Relaxed structures from a DFT study of the 180° domain wall on (010) in polar orthorhombic (Pca21) Hf0.750Ti0.250O2

They can include metastable forms and reference structures, such as a clean host or a free molecule. Learned potentials proposed many of the starting structures, and made any amorphous part.

The alloy with the wall at one place (42 Hf, 112 O and 14 Ti atoms), relaxed in r2SCAN+rVV10:
168
Lattice="4.9899 5.2103 0 -4.9899 5.2103 0 0.1899 -0.0485 34.4881" pbc="T T T"
O -1.229 1.384 0.195
O 1.258 6.421 0.193
O -3.687 6.43 0.265
O -1.217 6.517 0.291
Hf 0.045 2.838 1.107
Ti -2.416 5.038 1.144
Hf 2.554 5.044 1.119
Hf 0.119 7.965 1.147
O -2.947 3.258 2
O 1.922 3.288 2.078
O -0.617 4.555 2.087
O -0.524 9.775 2.21
O -3.008 5.815 2.753
O 1.922 5.886 2.83
O -0.473 1.888 2.856
O -0.512 7.174 2.881
Ti 0.111 0.186 3.733
Hf 0.098 5.372 3.8
Hf -2.382 7.639 3.772
Hf 2.613 7.635 3.765
O -3.685 4.026 4.639
O -1.153 3.806 4.733
O 1.355 3.979 4.77
O -1.15 9.029 4.772
O 3.886 6.375 5.093
O -3.639 6.57 5.084
O -1.148 6.414 5.157
O 1.367 6.596 5.163
Hf 0.112 2.734 6.085
Hf -2.439 5.029 6.054
Hf 2.633 5.037 6.113
Hf 0.089 7.992 6.105
O -3.022 3.25 6.982
O -0.574 4.503 7.03
O 1.988 3.219 7.099
O -0.454 9.803 7.108
O -0.573 1.873 7.795
O -3.11 5.909 7.8
O 1.889 5.867 7.8
O -0.667 7.147 7.804
Hf 0.011 5.389 8.726
Ti -2.523 7.509 8.693
Hf 2.577 7.649 8.736
Ti 0.039 0.211 8.754
O 1.264 3.73 9.605
O -3.714 3.929 9.563
O 3.767 4.019 9.553
O -1.211 3.955 9.67
O 1.252 1.357 10.048
O -1.307 6.429 10.065
O 3.829 6.463 10.089
O 1.271 6.588 10.068
Ti 0.037 2.763 10.904
Hf 2.48 5 10.896
Hf -0.021 8.042 10.885
Ti -2.482 4.973 10.96
O -1.891 3.296 11.838
O 0.609 4.465 11.849
O 3.174 3.304 11.921
O -4.285 4.547 11.881
O 0.514 1.974 12.552
O -1.972 5.842 12.556
O 0.55 7.134 12.633
O 3.033 5.852 12.655
Hf -0.082 5.358 13.534
Hf 2.411 7.649 13.547
Hf 2.383 2.435 13.552
Hf 4.883 5.356 13.551
O -1.335 3.996 14.522
O 1.15 9.008 14.538
O 1.151 3.8 14.587
O 3.639 3.993 14.602
O 1.141 1.19 14.887
O -1.359 6.604 14.898
O 3.651 6.61 14.944
O 1.144 6.394 14.956
Hf -0.079 2.745 15.935
Hf -2.573 5.037 15.879
Hf 2.408 5.055 15.942
Hf -0.086 7.955 15.907
O -1.875 3.291 16.861
O 0.64 9.707 16.867
O 3.093 3.267 17.017
O 0.58 4.547 17
O 0.763 1.915 17.584
O -1.796 5.912 17.568
O 3.233 5.903 17.552
O 0.666 7.101 17.573
Ti -0.143 5.487 18.447
Hf 0.017 0.139 18.584
Ti 2.432 2.412 18.565
Hf 2.491 7.608 18.553
O -1.087 4.091 19.47
O 1.324 8.979 19.518
O 1.427 3.611 19.628
O 3.819 4.052 19.625
O 1.177 6.286 19.825
O -1.299 6.698 19.818
O -1.251 1.426 19.902
O -3.725 6.33 19.895
Hf 0.093 2.705 20.914
Hf -2.38 5.047 20.861
Hf 2.498 5.031 20.889
Hf 0.03 7.947 20.857
O -1.724 3.278 21.799
O -4.144 4.441 21.864
O 3.276 3.266 22
O 0.72 4.506 21.955
O 0.943 1.869 22.535
O 3.405 5.882 22.488
O 0.853 7.036 22.466
O -1.599 5.923 22.551
Ti 0.076 5.449 23.44
Hf 0.167 0.114 23.52
Ti -2.316 7.616 23.546
Hf 2.617 7.586 23.483
O -0.999 4.051 24.392
O 1.535 3.641 24.459
O 3.956 3.961 24.542
O 1.412 8.897 24.525
O 1.354 6.265 24.725
O -1.107 1.384 24.841
O -3.557 6.343 24.831
O -1.073 6.694 24.852
Hf 0.207 2.733 25.757
Hf -2.293 5.011 25.784
Hf 2.644 4.997 25.77
Ti 0.157 7.996 25.821
O 0.849 4.488 26.735
O 0.802 9.67 26.724
O -1.598 3.277 26.752
O -1.6 8.435 26.919
O 0.862 7.111 27.32
O 3.36 5.873 27.449
O 0.943 1.904 27.476
O -1.692 5.876 27.498
Hf 0.174 0.137 28.444
Hf 0.2 5.367 28.416
Ti -2.349 7.575 28.372
Hf 2.695 7.616 28.427
O 1.413 8.98 29.347
O 1.503 3.771 29.37
O -1.029 3.991 29.361
O 3.915 4.088 29.515
O -1.086 6.66 29.69
O -1.049 1.399 29.771
O -3.547 6.396 29.789
O 1.453 6.354 29.804
Hf 0.238 2.753 30.709
Hf -2.287 5.022 30.708
Ti 2.695 4.992 30.735
Hf 0.136 7.972 30.736
O -1.655 3.229 31.629
O 3.268 3.296 31.684
O -4.087 4.486 31.694
O 0.826 4.577 31.733
O 3.326 5.821 32.305
O 0.874 1.895 32.438
O -1.548 5.853 32.398
O 0.765 7.123 32.495
Ti 0.23 5.353 33.327
Hf 2.69 7.63 33.327
Hf 0.232 0.139 33.371
Hf -2.25 7.557 33.403
O -0.983 3.877 34.213
O 1.487 3.95 34.243
O -3.456 3.964 34.311
O -0.969 9.01 34.326

The alloy with the wall at one place (42 Hf, 112 O and 14 Ti atoms), relaxed in r2SCAN+rVV10:
168
Lattice="4.9899 5.2103 0 -4.9899 5.2103 0 0.1899 -0.0485 34.4881" pbc="T T T"
O -1.173 1.383 0.172
O -3.631 6.432 0.242
O 1.313 6.421 0.17
O -1.161 6.516 0.268
Hf 0.103 2.839 1.084
Ti -2.36 5.039 1.121
Hf 2.611 5.044 1.098
Hf 0.175 7.964 1.127
O -2.898 3.264 1.978
O 1.974 3.294 2.067
O -0.569 4.555 2.068
O -0.476 9.768 2.202
O -2.957 5.818 2.728
O -0.413 1.893 2.822
O 1.977 5.894 2.797
O -0.456 7.171 2.856
Ti 0.198 0.192 3.703
Hf -2.31 2.429 3.736
Hf 0.167 5.37 3.775
Hf -2.306 7.648 3.757
O -3.624 4.041 4.632
O -1.088 3.792 4.723
O 1.426 4.007 4.766
O -1.092 8.987 4.803
O -1.025 1.135 5.041
O -1.073 6.383 5.132
O -3.562 6.594 5.059
O 1.443 6.622 5.126
Hf -2.383 5.032 6.048
Hf 0.176 2.739 6.058
Hf 2.705 5.054 6.103
Hf 0.147 7.957 6.119
O -3.025 3.284 7.02
O 1.994 3.254 7.137
O -0.587 4.462 7.063
O -0.451 9.763 7.166
O -0.584 1.849 7.682
O 1.853 5.896 7.717
O -3.087 5.928 7.752
O -0.653 7.112 7.778
Ti 0.246 0.248 8.666
Hf 0.056 5.348 8.733
Ti -2.405 7.634 8.716
Hf 2.66 7.597 8.695
O -1.105 3.685 9.749
O 1.329 4.008 9.663
O -3.631 4.129 9.681
O -1.222 8.849 9.655
O 1.302 1.576 9.935
O 3.925 6.264 9.932
O 1.376 6.605 10.05
O -1.23 6.292 10.102
Hf 2.637 4.991 10.924
Hf 0.12 7.971 10.946
Ti 0.199 2.755 10.954
Ti -2.265 4.905 11.059
O -3.027 3.291 11.937
O 1.842 3.273 11.986
O -0.588 4.461 11.971
O -0.602 9.651 11.985
O -0.454 1.892 12.517
O -2.94 5.84 12.534
O 2.025 5.873 12.659
O -0.462 7.085 12.671
Hf -2.255 2.424 13.591
Hf -4.761 5.327 13.572
Hf 0.242 5.329 13.617
Hf -2.258 7.634 13.583
O -0.986 3.766 14.637
O -3.493 3.984 14.564
O -1.008 8.98 14.591
O 1.506 3.983 14.661
O -0.983 1.174 14.934
O -3.483 6.58 14.941
O -0.992 6.374 15
O 1.511 6.589 14.988
Hf 0.274 2.729 15.97
Hf -2.254 5.021 15.959
Hf 2.755 5.031 15.975
Hf 0.236 7.937 15.952
O -2.904 3.257 16.896
O -0.383 9.728 16.881
O 2.152 3.199 16.994
O -0.366 4.537 16.977
O -0.503 1.871 17.616
O 1.953 5.84 17.659
O -2.936 5.914 17.654
O -0.462 7.084 17.687
Ti 0.132 5.431 18.549
Hf 0.208 0.14 18.619
Ti -2.344 7.591 18.613
Hf 2.681 7.587 18.616
O 1.419 3.763 19.512
O 3.865 3.901 19.504
O -1.045 4.009 19.475
O 1.414 9.015 19.502
O -1.088 6.45 19.899
O 1.388 6.486 19.949
O -3.533 6.551 19.922
O -1.06 1.205 19.965
Hf 0.124 7.934 20.846
Hf 0.178 2.758 20.893
Hf -2.305 5.018 20.868
Hf 2.612 4.978 20.864
O -1.714 3.217 21.764
O -4.169 4.493 21.795
O 0.743 4.553 21.908
O -1.721 8.416 21.923
O 3.355 5.822 22.546
O 0.907 1.896 22.56
O -1.629 5.877 22.608
O 0.8 7.084 22.55
Hf 0.199 0.119 23.511
Ti 0.116 5.461 23.45
Ti -2.283 7.603 23.541
Hf 2.659 7.567 23.493
O 1.566 3.665 24.424
O -0.961 4.024 24.376
O 1.454 8.92 24.489
O -1 9.13 24.498
O -1.059 1.358 24.848
O 1.391 6.29 24.761
O -3.511 6.362 24.822
O -1.034 6.668 24.856
Hf 0.25 2.737 25.739
Hf -2.255 5.005 25.765
Hf 2.697 4.976 25.756
Ti 0.211 7.976 25.795
O -1.566 3.266 26.729
O 0.89 4.485 26.717
O 0.828 9.666 26.691
O -1.569 8.422 26.89
O 0.891 7.115 27.318
O 3.39 5.86 27.441
O 0.975 1.902 27.461
O -1.661 5.863 27.487
Hf 0.218 0.132 28.424
Hf 0.246 5.363 28.4
Ti -2.307 7.565 28.354
Hf 2.74 7.608 28.412
O 1.55 3.769 29.349
O -0.982 3.983 29.339
O 1.46 8.979 29.324
O 3.961 4.079 29.49
O -1.039 6.653 29.672
O -1.001 1.39 29.755
O -3.499 6.394 29.768
O 1.499 6.353 29.788
Hf 0.286 2.75 30.689
Hf -2.239 5.019 30.687
Ti 2.746 4.987 30.716
Hf 0.185 7.969 30.715
O -1.606 3.226 31.607
O 3.319 3.295 31.663
O -4.039 4.485 31.67
O 0.877 4.573 31.712
O 3.378 5.818 32.285
O 0.927 1.894 32.417
O -1.497 5.851 32.376
O 0.816 7.122 32.474
Hf 0.286 0.139 33.349
Ti 0.284 5.352 33.306
Hf 2.743 7.628 33.307
Hf -2.195 7.556 33.383
O -0.927 3.877 34.19
O 1.546 3.951 34.222
O -3.4 3.965 34.287
O -0.912 9.008 34.306

The alloy with the wall at one place (42 Hf, 112 O and 14 Ti atoms), relaxed in r2SCAN+rVV10:
168
Lattice="4.9899 5.2103 0 -4.9899 5.2103 0 0.1899 -0.0485 34.4881" pbc="T T T"
O -1.206 1.386 0.172
O -3.664 6.433 0.241
O 1.279 6.421 0.168
O -1.195 6.517 0.267
Hf 0.074 2.841 1.079
Ti -2.389 5.04 1.113
Hf 2.581 5.044 1.091
Hf 0.146 7.966 1.121
O -2.921 3.264 1.973
O 1.95 3.293 2.064
O -0.592 4.556 2.066
O -0.498 9.768 2.198
O -2.979 5.819 2.725
O -0.43 1.893 2.818
O 1.963 5.895 2.795
O -0.471 7.169 2.852
Ti 0.189 0.192 3.693
Hf 2.669 7.641 3.73
Hf 0.157 5.369 3.77
Hf -2.317 7.649 3.752
O -3.63 4.039 4.629
O -1.094 3.791 4.72
O 1.42 4.007 4.763
O -1.097 8.985 4.798
O -1.03 1.136 5.038
O -1.078 6.383 5.13
O -3.566 6.592 5.057
O 1.438 6.619 5.123
Hf -2.384 5.029 6.042
Hf 0.175 2.738 6.051
Hf 2.706 5.053 6.095
Hf 0.147 7.958 6.113
O -3.02 3.279 7.017
O 2.001 3.252 7.133
O -0.584 4.46 7.062
O -0.444 9.763 7.161
O -0.566 1.847 7.68
O -3.072 5.926 7.749
O 1.869 5.894 7.715
O -0.64 7.108 7.776
Ti 0.265 0.242 8.66
Hf 0.077 5.343 8.729
Ti -2.385 7.632 8.707
Hf 2.68 7.597 8.69
O 1.353 4.008 9.665
O -3.605 4.126 9.678
O -1.199 8.841 9.653
O -1.079 3.677 9.75
O 1.328 1.575 9.931
O 3.95 6.258 9.925
O 1.404 6.603 10.046
O -1.202 6.282 10.101
Ti 0.233 2.751 10.95
Hf 2.669 4.987 10.919
Hf 0.15 7.967 10.942
Ti -2.233 4.897 11.057
O -3.002 3.289 11.94
O 1.869 3.276 11.995
O -0.566 4.447 11.984
O -0.574 9.643 11.986
O -0.412 1.879 12.507
O -2.901 5.842 12.524
O 2.068 5.875 12.652
O -0.42 7.072 12.664
Hf -2.196 2.421 13.581
Hf -4.706 5.317 13.563
Hf 0.3 5.317 13.611
Hf -2.206 7.631 13.578
O -3.43 3.985 14.564
O -0.95 8.967 14.592
O -0.921 3.743 14.657
O 1.564 3.989 14.678
O -0.922 1.158 14.921
O -3.421 6.581 14.935
O -0.928 6.351 14.99
O 1.575 6.596 14.978
Hf 0.295 7.93 15.941
Hf 0.338 2.714 15.982
Hf -2.185 5.002 15.955
Hf 2.818 5.04 15.979
O -2.892 3.262 16.921
O -0.355 9.707 16.899
O 2.186 3.208 17.033
O -0.346 4.495 17.057
O -0.484 1.846 17.586
O 1.991 5.843 17.644
O -2.907 5.895 17.61
O -0.441 7.064 17.642
Ti -2.108 7.509 18.507
Ti 0.31 5.323 18.619
Hf -4.71 5.355 18.604
Hf 2.747 7.613 18.63
O -1.079 8.911 19.498
O -1.003 3.747 19.611
O -3.509 3.975 19.55
O 1.414 4.081 19.6
O -0.919 6.304 19.875
O -3.39 6.64 19.892
O -0.958 1.152 19.958
O 1.516 6.584 19.955
Hf 0.307 2.745 20.914
Hf -2.205 5.019 20.908
Hf 2.727 5.004 20.914
Hf 0.214 7.925 20.879
O -2.917 3.256 21.843
O -0.39 9.707 21.813
O 2.183 3.189 21.917
O -0.349 4.536 21.939
O -0.46 1.873 22.572
O 1.969 5.836 22.612
O -2.903 5.886 22.616
O -0.473 7.058 22.608
Hf 0.23 0.114 23.54
Ti 0.155 5.453 23.514
Hf 2.692 7.581 23.538
Ti -2.294 7.59 23.558
O 1.459 3.774 24.377
O -1.034 4.015 24.4
O -1.062 9.043 24.454
O 1.421 8.98 24.463
O 3.947 6.392 24.881
O -1.023 6.481 24.897
O 1.398 6.536 24.894
O -3.505 6.561 24.852
Hf 0.188 2.779 25.742
Hf 2.666 4.944 25.763
Hf -2.318 5.016 25.776
Ti 0.21 7.935 25.772
O -1.664 3.245 26.706
O 0.806 4.523 26.7
O 0.729 9.686 26.652
O -1.69 8.401 26.859
O 0.781 7.153 27.384
O 0.867 1.927 27.483
O -1.763 5.848 27.526
O 3.287 5.842 27.47
Hf 0.156 0.135 28.417
Hf 0.188 5.377 28.416
Ti -2.376 7.564 28.357
Hf 2.679 7.602 28.422
O -1.035 3.972 29.331
O 1.41 8.997 29.319
O 1.494 3.785 29.351
O 3.907 4.062 29.472
O -1.095 6.645 29.69
O -1.058 1.374 29.768
O -3.557 6.403 29.769
O 1.446 6.364 29.804
Hf 0.234 2.751 30.688
Hf -2.29 5.024 30.68
Ti 2.704 4.989 30.712
Hf 0.138 7.972 30.71
O -1.658 3.229 31.602
O 3.272 3.301 31.659
O -4.092 4.49 31.664
O 0.827 4.575 31.711
O 3.33 5.818 32.289
O 0.882 1.901 32.417
O -1.548 5.849 32.377
O 0.767 7.128 32.477
Hf 0.248 0.142 33.347
Ti 0.243 5.356 33.302
Hf 2.705 7.627 33.305
Hf -2.232 7.557 33.379
O -0.963 3.878 34.188
O 1.511 3.952 34.219
O -3.434 3.968 34.283
O -0.946 9.009 34.302
